Relaxed surfaces of TiSiGe (Cmcm)

Miller indices refer to the conventional cell with roughly a = 3.7 Å, b = 13.7 Å, c = 3.6 Å. A slab's termination, or an adsorbate's site, needn't be the most stable one. Unless it was free, the lattice is the bulk crystal's, which may come from another functional.

A (010) slab (16 Ge, 16 Si and 16 Ti atoms), relaxed in r2SCAN:
48
Lattice="5.118 0 0 0.0931 10.2355 0 0 0 28.6003" pbc="T T F"
Ge 0.754 0.785 7.462
Ge 3.166 8.175 7.46
Ge 3.236 0.47 7.558
Ge 0.682 8.489 7.558
Ti 4.482 1.869 9.499
Ti 4.555 7.088 9.498
Ti 1.961 4.479 9.634
Ti 2.005 9.597 9.687
Si 1.912 1.941 9.832
Si 2.007 7.016 9.822
Si 4.52 4.479 9.909
Si 4.564 9.596 10.031
Si 3.222 3.186 11.522
Si 0.7 5.771 11.521
Si 0.642 0.683 11.564
Si 3.273 8.272 11.561
Ti 3.198 0.644 12.24
Ti 0.657 3.211 12.221
Ti 3.267 5.748 12.222
Ti 0.716 8.309 12.242
Ge 1.942 1.921 14.325
Ge 4.5 1.922 14.268
Ge 1.966 4.479 14.268
Ge 4.523 4.481 14.322
Ge 1.977 7.036 14.332
Ge 4.538 7.034 14.278
Ge 2.001 9.594 14.276
Ge 4.561 9.593 14.332
Ti 0.652 0.635 16.36
Ti 3.227 3.206 16.359
Ti 0.676 5.767 16.378
Ti 3.286 8.304 16.379
Si 3.208 0.596 17.036
Si 0.67 3.243 17.04
Si 3.243 5.744 17.079
Si 0.721 8.329 17.079
Si 4.497 1.919 18.569
Si 4.542 7.036 18.691
Si 1.937 4.499 18.779
Si 2.031 9.574 18.768
Ti 1.938 1.918 18.913
Ti 1.982 7.036 18.966
Ti 4.506 4.427 19.103
Ti 4.579 9.646 19.102
Ge 0.614 0.809 21.042
Ge 3.261 3.026 21.042
Ge 3.097 0.495 21.138
Ge 0.777 3.34 21.141
